Relaxed structures: I4/mmm WSi2(001) on I-4 Ti3Ge(100)

10 cells of WSi2(001) on 2 of Ti3Ge(100), with [3-10] along [010]; the film is strained by +1.3% and +0.5% in the plane and −0.2% along its normal. The learned potential PET-MAD placed the film on the substrate, for up to three pairs of terminations. DFT then relaxed up to 6 Å on each side of the interface, with the rest of the substrate held and the rest of the film rigid, and the same atoms of each slab alone.

The interface (24 Ge, 60 Si, 72 Ti and 30 W atoms), relaxed in r2SCAN+rVV10:
186
Lattice="0 10.1844 0 -10.2582 0 0 0 0 40.32" pbc="T T F"
Ge -6.371 2.988 7.154
Ge -1.242 2.988 7.154
Ti -8.992 3.464 7.291
Ti -3.863 3.464 7.291
Ti -8.061 9.28 7.962
Ti -2.932 9.28 7.962
Ti -5.132 0.922 8.218
Ti -0.003 0.922 8.218
Ti -6.495 5.325 8.386
Ti -1.365 5.325 8.386
Ge -9.076 5.601 8.701
Ge -3.947 5.601 8.701
Ti -5.174 7.938 8.848
Ti -0.045 7.938 8.848
Ti -7.759 1.835 9.095
Ti -2.63 1.835 9.095
Ti -5.145 3.283 9.76
Ti -0.016 3.283 9.76
Ge -6.596 9.783 9.93
Ge -1.467 9.783 9.93
Ti -7.664 7.296 10.073
Ti -2.535 7.296 10.073
Ti -9.129 9.914 10.522
Ti -4 9.914 10.522
Ti -7.525 4.289 10.808
Ti -2.396 4.289 10.808
Ti -5.316 6.16 11.032
Ti -0.188 6.16 11.032
Ge -8.843 2.163 11.592
Ge -3.714 2.163 11.592
Ti -6.302 1.49 11.684
Ti -1.173 1.49 11.684
Ge -8.859 8.039 12.335
Ge -3.73 8.039 12.335
Ti -6.32 8.691 12.266
Ti -1.191 8.691 12.266
Ti -5.324 3.999 12.807
Ti -0.195 3.999 12.807
Ti -7.499 5.946 13.046
Ti -2.37 5.946 13.046
Ti -9.071 0.285 13.42
Ti -3.942 0.285 13.42
Ti -7.656 2.885 13.828
Ti -2.527 2.885 13.828
Ge -6.534 0.374 14.077
Ge -1.405 0.374 14.077
Ti -5.167 6.967 14.159
Ti -0.038 6.967 14.159
Ti -7.731 8.309 14.838
Ti -2.602 8.309 14.838
Ge -9.098 4.718 14.921
Ge -3.969 4.718 14.921
Ti -10.22 2.207 15.17
Ti -5.091 2.207 15.17
Ti -6.506 4.807 15.578
Ti -1.377 4.807 15.578
Ti -10.063 9.33 15.952
Ti -4.934 9.33 15.952
Ti -7.889 1.093 16.191
Ti -2.76 1.093 16.191
Ge -6.273 7.218 16.649
Ti -8.872 6.549 16.727
Ti -3.729 6.574 16.701
Ge -1.137 7.216 16.657
Ti -3.687 3.58 17.312
Ge -6.261 2.956 17.407
Ge -1.089 2.984 17.355
Ti -8.829 3.65 17.357
Ti -2.722 9.022 17.894
Ti -7.87 9.056 17.876
Ti -10.051 0.79 18.217
Ti -4.924 0.833 18.291
Ti -1.453 5.392 18.488
Ti -6.649 5.49 18.572
Ti -10.172 7.956 18.921
Ti -5.058 7.95 18.895
Ti -2.379 1.595 18.998
Ge -4.04 5.499 19.023
Ti -7.733 1.746 19.179
Ge -9.181 5.537 19.157
Ti -0.216 3.234 19.854
Ti -5.491 3.44 19.87
Ge -6.504 9.71 19.961
Ge -1.38 9.587 20.166
Ti -2.645 7.239 20.427
Ti -7.652 7.326 20.743
Ge -3.963 1.813 20.795
Ti -2.779 4.143 20.826
Ti -8.988 9.709 20.936
Ti -7.854 4.466 21.132
Ti -3.995 9.519 21.069
Ti -5.308 5.959 21.161
Ti -0.348 6.006 21.198
Ge -9.055 1.977 21.479
Ti -6.415 1.538 21.739
Ti -1.426 1.314 21.899
Si -0.849 3.705 22.323
Si -6.778 9.412 22.396
Si -5.301 3.847 22.527
Si -2.297 5.671 22.785
Si -2.913 8.252 22.934
Si -8.908 6.359 22.969
Si -5.958 7.338 23.049
Si -0.055 9.378 22.994
Si -3.933 1.253 23.097
Si -7.886 3.19 23.217
W -9.045 1.202 24.22
W -2.808 3.299 24.154
W -6.929 5.309 24.23
W -0.878 7.314 24.211
W -8.092 8.355 24.234
W -4.978 9.405 24.234
W -1.957 0.146 24.294
W -9.931 4.372 24.312
W -3.99 6.37 24.343
W -5.885 2.287 24.369
Si -0.805 2.232 25.395
Si -7.027 0.247 25.457
Si -4.872 4.283 25.495
Si -1.835 5.294 25.484
Si -9.025 6.367 25.536
Si -2.942 8.335 25.543
Si -10.098 9.388 25.519
Si -3.9 1.26 25.584
Si -7.999 3.267 25.601
Si -6.026 7.384 25.562
Si -9.055 1.237 26.822
Si -2.849 3.287 26.822
Si -6.969 5.303 26.845
Si -0.845 7.342 26.837
Si -8.031 8.392 26.847
Si -4.956 9.399 26.85
Si -1.853 0.231 26.853
Si -5.958 2.258 26.881
Si -10.076 4.283 26.853
Si -3.91 6.319 26.862
W -6.988 0.222 28.144
W -3.911 1.241 28.144
W -0.833 2.259 28.144
W -8.014 3.278 28.144
W -4.936 4.296 28.144
W -1.859 5.315 28.144
W -9.04 6.333 28.144
W -5.962 7.351 28.144
W -2.885 8.37 28.144
W -10.066 9.388 28.144
Si -1.859 0.221 29.425
Si -9.04 1.24 29.425
Si -5.962 2.258 29.425
Si -2.885 3.277 29.425
Si -10.065 4.295 29.425
Si -6.988 5.313 29.425
Si -3.91 6.332 29.425
Si -0.833 7.35 29.425
Si -8.014 8.369 29.425
Si -4.936 9.387 29.425
Si -6.986 0.221 30.724
Si -3.909 1.239 30.724
Si -0.831 2.258 30.724
Si -8.012 3.276 30.724
Si -4.935 4.295 30.724
Si -1.857 5.313 30.724
Si -9.038 6.332 30.724
Si -5.96 7.35 30.724
Si -2.883 8.368 30.724
Si -10.064 9.387 30.724
W -1.858 0.222 31.978
W -9.039 1.24 31.978
W -5.961 2.259 31.978
W -2.884 3.277 31.978
W -10.065 4.296 31.978
W -6.987 5.314 31.978
W -3.91 6.333 31.978
W -0.832 7.351 31.978
W -8.013 8.369 31.978
W -4.936 9.388 31.978
Si -6.985 0.221 33.232
Si -3.907 1.239 33.232
Si -0.83 2.258 33.232
Si -8.011 3.276 33.232
Si -4.933 4.295 33.232
Si -1.856 5.313 33.232
Si -9.036 6.331 33.232
Si -5.959 7.35 33.232
Si -2.881 8.368 33.232
Si -10.062 9.387 33.232

The strained slab of I4/mmm WSi2(001) alone (60 Si and 30 W atoms), relaxed in r2SCAN+rVV10:
90
Lattice="0 10.1844 0 -10.2582 0 0 0 0 24" pbc="T T F"
Si -6.988 0.22 6.934
Si -3.911 1.239 6.934
Si -0.833 2.257 6.934
Si -8.014 3.276 6.934
Si -4.936 4.294 6.934
Si -1.859 5.313 6.934
Si -9.04 6.331 6.934
Si -5.962 7.35 6.934
Si -2.885 8.368 6.934
Si -10.066 9.386 6.934
W -1.859 0.22 8.137
W -9.04 1.239 8.137
W -5.962 2.257 8.137
W -2.885 3.276 8.137
W -10.066 4.294 8.137
W -6.988 5.313 8.137
W -3.911 6.331 8.137
W -0.833 7.35 8.137
W -8.014 8.368 8.137
W -4.936 9.386 8.137
Si -6.988 0.221 9.417
Si -3.911 1.239 9.417
Si -0.833 2.257 9.417
Si -8.014 3.276 9.417
Si -4.937 4.294 9.417
Si -1.859 5.313 9.417
Si -9.04 6.331 9.417
Si -5.962 7.35 9.417
Si -2.885 8.368 9.417
Si -10.066 9.386 9.417
Si -1.86 0.221 10.706
Si -9.04 1.24 10.706
Si -5.963 2.258 10.706
Si -2.885 3.277 10.706
Si -10.066 4.295 10.706
Si -6.989 5.313 10.706
Si -3.911 6.332 10.706
Si -0.834 7.35 10.706
Si -8.014 8.369 10.706
Si -4.937 9.387 10.706
W -6.989 0.222 12
W -3.911 1.24 12
W -0.834 2.258 12
W -8.014 3.277 12
W -4.937 4.295 12
W -1.86 5.314 12
W -9.04 6.332 12
W -5.963 7.351 12
W -2.885 8.369 12
W -10.066 9.387 12
Si -1.859 0.22 13.282
Si -9.04 1.239 13.282
Si -5.963 2.257 13.282
Si -2.885 3.276 13.282
Si -10.066 4.294 13.282
Si -6.988 5.313 13.282
Si -3.911 6.331 13.282
Si -0.834 7.349 13.282
Si -8.014 8.368 13.282
Si -4.937 9.386 13.282
Si -6.987 0.22 14.58
Si -3.909 1.238 14.58
Si -0.832 2.257 14.58
Si -8.012 3.275 14.58
Si -4.935 4.294 14.58
Si -1.858 5.312 14.58
Si -9.038 6.331 14.58
Si -5.961 7.349 14.58
Si -2.883 8.367 14.58
Si -10.064 9.386 14.58
W -1.859 0.221 15.834
W -9.039 1.24 15.834
W -5.962 2.258 15.834
W -2.884 3.276 15.834
W -10.065 4.295 15.834
W -6.988 5.313 15.834
W -3.91 6.332 15.834
W -0.833 7.35 15.834
W -8.013 8.368 15.834
W -4.936 9.387 15.834
Si -6.985 0.22 17.088
Si -3.908 1.238 17.088
Si -0.83 2.257 17.088
Si -8.011 3.275 17.088
Si -4.934 4.294 17.088
Si -1.856 5.312 17.088
Si -9.037 6.33 17.088
Si -5.959 7.349 17.088
Si -2.882 8.367 17.088
Si -10.063 9.386 17.088

The interface (24 Ge, 60 Si, 72 Ti and 30 W atoms), relaxed in r2SCAN+rVV10:
186
Lattice="0 10.1844 0 -10.2582 0 0 0 0 40.32" pbc="T T F"
Ti -6.516 5.272 7.189
Ti -1.387 5.272 7.189
Ge -9.089 5.41 7.435
Ge -3.96 5.41 7.435
Ti -5.158 7.781 7.566
Ti -0.029 7.781 7.566
Ti -7.563 2.141 7.854
Ti -2.434 2.141 7.854
Ge -6.622 9.838 8.283
Ge -1.493 9.838 8.283
Ti -5.146 3.343 8.541
Ti -0.017 3.343 8.541
Ti -7.67 7.265 8.731
Ti -2.541 7.265 8.731
Ti -9.152 9.943 9.118
Ti -4.023 9.943 9.118
Ti -7.511 4.273 9.556
Ti -2.382 4.273 9.556
Ti -5.322 6.152 9.758
Ti -0.193 6.152 9.758
Ge -8.851 2.115 10.237
Ge -3.722 2.115 10.237
Ti -6.323 1.447 10.309
Ti -1.194 1.447 10.309
Ti -6.351 8.728 10.796
Ti -1.222 8.728 10.796
Ge -8.882 8.06 10.941
Ge -3.753 8.06 10.941
Ti -5.319 4 11.469
Ti -0.19 4 11.469
Ti -7.52 5.961 11.716
Ti -2.39 5.961 11.716
Ti -9.079 0.249 12.036
Ti -3.949 0.249 12.036
Ti -7.656 2.885 12.466
Ti -2.527 2.885 12.466
Ge -6.534 0.374 12.715
Ge -1.405 0.374 12.715
Ti -5.167 6.967 12.798
Ti -0.038 6.967 12.798
Ti -7.731 8.309 13.477
Ti -2.602 8.309 13.477
Ge -9.098 4.718 13.56
Ge -3.969 4.718 13.56
Ti -10.22 2.207 13.808
Ti -5.091 2.207 13.808
Ti -6.506 4.807 14.216
Ti -1.377 4.807 14.216
Ti -10.063 9.33 14.59
Ti -4.934 9.33 14.59
Ti -7.889 1.093 14.829
Ti -2.76 1.093 14.829
Ge -6.289 7.216 15.31
Ge -1.16 7.216 15.31
Ti -8.881 6.56 15.398
Ti -3.752 6.56 15.398
Ti -8.881 3.625 15.969
Ti -3.752 3.625 15.969
Ge -6.289 2.968 16.057
Ge -1.16 2.968 16.057
Ti -7.868 9.105 16.564
Ti -2.725 9.123 16.596
Ti -4.945 0.835 16.746
Ti -10.057 0.833 16.827
Ti -6.547 5.383 17.085
Ti -1.415 5.36 17.113
Ti -5.136 8.001 17.618
Ti -10.24 8.052 17.57
Ge -9.166 5.466 17.743
Ge -4.017 5.469 17.737
Ti -7.74 1.832 17.909
Ti -2.578 1.845 17.879
Ti -5.166 3.133 18.529
Ti -0.055 3.155 18.626
Ti -2.544 7.337 18.788
Ge -6.581 9.822 18.8
Ti -7.783 7.305 18.892
Ge -1.395 9.848 18.855
Ti -3.98 10.02 19.184
Ti -7.527 4.095 19.371
Ti -9.122 9.91 19.483
Ti -2.505 4.234 19.573
Ti -5.474 6.022 19.778
Ti -0.377 6.177 19.771
Ge -3.714 2.019 20.334
Ge -8.819 2.112 20.483
Ge -4.029 8.073 20.657
Ti -6.319 1.393 20.818
Ti -1.144 1.433 20.935
Ti -6.57 8.354 21.149
Ge -9.127 7.971 21.154
Ti -7.891 5.441 21.346
Ti -4.988 4.025 21.364
Ti -0.107 4.113 21.393
Ti -1.427 8.714 21.429
Ti -2.941 5.986 21.663
Si -2.348 3.553 22.142
Si -0.591 6.45 22.331
Si -5.559 6.202 22.367
Si -2.987 1.351 22.745
Si -9.773 0.556 22.757
Si -6.639 10.016 22.921
Si -5.751 2.527 23.046
Si -8.568 3.564 22.959
Si -3.622 8.765 22.953
Si -7.714 6.93 23.135
W -0.513 2.67 24.041
W -1.59 9.91 24.111
W -3.671 3.649 24.193
W -6.657 4.714 24.185
W -2.449 6.841 24.177
W -5.632 7.85 24.237
W -8.711 8.862 24.178
W -4.667 0.61 24.301
W -7.743 1.631 24.263
W -9.622 5.7 24.252
Si -1.537 4.724 25.326
Si -9.801 0.668 25.436
Si -2.574 1.701 25.422
Si -4.52 5.777 25.357
Si -0.471 7.805 25.369
Si -5.656 2.692 25.521
Si -8.74 3.684 25.479
Si -7.669 6.74 25.539
Si -3.556 8.793 25.495
Si -6.731 9.782 25.505
Si -4.609 0.654 26.814
Si -7.702 1.668 26.8
Si -0.527 2.707 26.756
Si -3.58 3.729 26.764
Si -6.643 4.735 26.782
Si -9.77 5.752 26.782
Si -2.535 6.743 26.76
Si -5.614 7.772 26.794
Si -8.745 8.808 26.772
Si -1.538 9.822 26.765
W -9.741 0.656 28.08
W -2.561 1.675 28.08
W -5.638 2.693 28.08
W -8.716 3.712 28.08
W -1.535 4.73 28.08
W -4.612 5.749 28.08
W -7.69 6.767 28.08
W -0.509 7.786 28.08
W -3.586 8.804 28.08
W -6.664 9.822 28.08
Si -4.612 0.655 29.361
Si -7.69 1.674 29.361
Si -0.509 2.692 29.361
Si -3.587 3.711 29.361
Si -6.664 4.729 29.361
Si -9.742 5.747 29.361
Si -2.561 6.766 29.361
Si -5.638 7.784 29.361
Si -8.716 8.803 29.361
Si -1.535 9.821 29.361
Si -9.743 0.655 30.66
Si -2.562 1.673 30.66
Si -5.64 2.692 30.66
Si -8.717 3.71 30.66
Si -1.537 4.729 30.66
Si -4.614 5.747 30.66
Si -7.692 6.766 30.66
Si -0.511 7.784 30.66
Si -3.588 8.802 30.66
Si -6.666 9.821 30.66
W -4.613 0.656 31.914
W -7.691 1.674 31.914
W -0.51 2.693 31.914
W -3.587 3.711 31.914
W -6.665 4.73 31.914
W -9.742 5.748 31.914
W -2.562 6.767 31.914
W -5.639 7.785 31.914
W -8.716 8.803 31.914
W -1.536 9.822 31.914
Si -9.745 0.655 33.168
Si -2.564 1.673 33.168
Si -5.641 2.692 33.168
Si -8.719 3.71 33.168
Si -1.538 4.729 33.168
Si -4.615 5.747 33.168
Si -7.693 6.765 33.168
Si -0.512 7.784 33.168
Si -3.59 8.802 33.168
Si -6.667 9.821 33.168

The interface (24 Ge, 60 Si, 72 Ti and 30 W atoms), relaxed in r2SCAN+rVV10:
186
Lattice="0 10.1844 0 -10.2582 0 0 0 0 40.32" pbc="T T F"
Ti -10.235 9.218 7.244
Ti -5.106 9.218 7.244
Ti -7.636 1.053 7.504
Ti -2.507 1.053 7.504
Ge -6.449 7.12 7.465
Ge -1.32 7.12 7.465
Ti -9 6.614 7.772
Ti -3.871 6.614 7.772
Ge -6.272 3.044 8.268
Ge -1.143 3.044 8.268
Ti -8.889 3.551 8.393
Ti -3.76 3.551 8.393
Ti -7.885 9.087 8.869
Ti -2.756 9.087 8.869
Ti -10.14 0.812 9.127
Ti -5.011 0.812 9.127
Ti -6.504 5.371 9.366
Ti -1.375 5.371 9.366
Ti -5.129 7.967 9.813
Ti 0 7.967 9.813
Ge -9.097 5.481 10.102
Ge -3.968 5.481 10.102
Ti -7.735 1.853 10.192
Ti -2.606 1.853 10.192
Ti -5.157 3.232 10.859
Ti -0.028 3.232 10.859
Ge -6.561 9.783 10.983
Ge -1.432 9.783 10.983
Ti -7.667 7.294 11.209
Ti -2.537 7.294 11.209
Ti -9.103 9.903 11.645
Ti -3.974 9.903 11.645
Ti -7.489 4.243 11.953
Ti -2.36 4.243 11.953
Ti -5.324 6.186 12.224
Ti -0.195 6.186 12.224
Ge -8.854 2.124 12.704
Ge -3.725 2.124 12.704
Ti -6.317 1.467 12.792
Ti -1.188 1.467 12.792
Ti -6.317 8.717 13.363
Ti -1.188 8.717 13.363
Ge -8.854 8.06 13.451
Ge -3.725 8.06 13.451
Ti -5.324 3.999 13.932
Ti -0.195 3.999 13.932
Ti -7.499 5.946 14.171
Ti -2.37 5.946 14.171
Ti -9.071 0.285 14.545
Ti -3.942 0.285 14.545
Ti -7.656 2.885 14.953
Ti -2.527 2.885 14.953
Ge -6.534 0.374 15.201
Ge -1.405 0.374 15.201
Ti -5.167 6.967 15.284
Ti -0.038 6.967 15.284
Ge -9.098 4.718 16.046
Ge -3.969 4.718 16.046
Ti -7.731 8.309 15.963
Ti -2.602 8.309 15.963
Ti -10.233 2.199 16.383
Ti -5.115 2.206 16.36
Ti -6.515 4.784 16.694
Ti -1.38 4.837 16.721
Ti -4.972 9.347 17.069
Ti -10.063 9.367 17.064
Ti -7.818 1.112 17.341
Ti -2.687 1.169 17.277
Ge -6.294 7.113 17.748
Ge -1.128 7.228 17.849
Ti -8.9 6.546 17.894
Ti -3.717 6.562 17.869
Ti -3.774 3.648 18.462
Ti -8.908 3.715 18.509
Ge -6.363 3.087 18.641
Ge -1.215 3.072 18.646
Ti -7.911 8.917 18.849
Ti -2.684 9.086 18.859
Ti -10.023 1.062 19.046
Ti -4.817 1.055 18.998
Ti -1.421 5.387 19.72
Ti -5.063 8.109 19.752
Ti -6.556 5.443 19.866
Ge -4.019 5.478 20.252
Ti -10.238 8.073 20.266
Ge -9.123 5.685 20.364
Ge -6.458 10.107 20.525
Ge -1.383 0.025 20.802
Ti -7.596 2.248 20.83
Ti -2.591 2.329 20.859
Ti -5.129 3.067 21.1
Ti -10.071 3.202 21.144
Ti -2.528 7.382 21.178
Ti -8.945 0.076 21.267
Ti -3.947 9.951 21.339
Ti -7.534 7.849 21.658
Si -5.02 7.532 22.137
Si -1.817 4.79 22.224
Si -8.195 3.764 22.809
Si -5.374 4.871 22.81
Si -9.538 6.648 22.798
Si -7.136 0.496 22.901
Si -0.288 9.461 22.916
Si -4.269 1.591 22.951
Si -1.161 2.472 22.986
Si -3.099 8.616 23.168
W -9.325 1.507 24.045
W -6.297 2.583 24.109
W -3.23 3.594 24.059
W -0.09 4.566 24.128
W -8.405 8.673 24.104
W -2.195 0.533 24.181
W -7.342 5.659 24.187
W -4.188 6.608 24.235
W -1.139 7.623 24.239
W -5.211 9.681 24.151
Si -6.271 7.659 25.349
Si -7.298 0.524 25.408
Si -4.26 1.536 25.43
Si -1.153 2.572 25.433
Si -8.322 3.606 25.386
Si -5.279 4.611 25.403
Si -2.17 5.578 25.37
Si -9.37 6.622 25.433
Si -0.131 9.685 25.436
Si -3.206 8.653 25.529
Si -2.175 0.528 26.744
Si -9.352 1.537 26.717
Si -6.29 2.57 26.726
Si -3.21 3.588 26.723
Si -0.126 4.596 26.734
Si -7.305 5.623 26.729
Si -8.325 8.656 26.732
Si -5.272 9.681 26.733
Si -4.247 6.619 26.757
Si -1.145 7.632 26.762
W -7.309 0.52 28.033
W -4.231 1.538 28.033
W -1.154 2.557 28.033
W -8.335 3.575 28.033
W -5.257 4.593 28.033
W -2.18 5.612 28.033
W -9.36 6.63 28.033
W -6.283 7.649 28.033
W -3.205 8.667 28.033
W -0.128 9.686 28.033
Si -2.179 0.519 29.314
Si -9.36 1.537 29.314
Si -6.283 2.555 29.314
Si -3.205 3.574 29.314
Si -0.128 4.592 29.314
Si -7.309 5.611 29.314
Si -4.231 6.629 29.314
Si -1.154 7.647 29.314
Si -8.334 8.666 29.314
Si -5.257 9.684 29.314
Si -7.307 0.518 30.613
Si -4.229 1.536 30.613
Si -1.152 2.555 30.613
Si -8.333 3.573 30.613
Si -5.255 4.592 30.613
Si -2.178 5.61 30.613
Si -9.358 6.629 30.613
Si -6.281 7.647 30.613
Si -3.204 8.666 30.613
Si -0.126 9.684 30.613
W -2.179 0.519 31.867
W -9.359 1.538 31.867
W -6.282 2.556 31.867
W -3.204 3.575 31.867
W -0.127 4.593 31.867
W -7.308 5.611 31.867
W -4.23 6.63 31.867
W -1.153 7.648 31.867
W -8.334 8.667 31.867
W -5.256 9.685 31.867
Si -7.305 0.518 33.121
Si -4.228 1.536 33.121
Si -1.151 2.555 33.121
Si -8.331 3.573 33.121
Si -5.254 4.592 33.121
Si -2.176 5.61 33.121
Si -9.357 6.629 33.121
Si -6.28 7.647 33.121
Si -3.202 8.665 33.121
Si -0.125 9.684 33.121
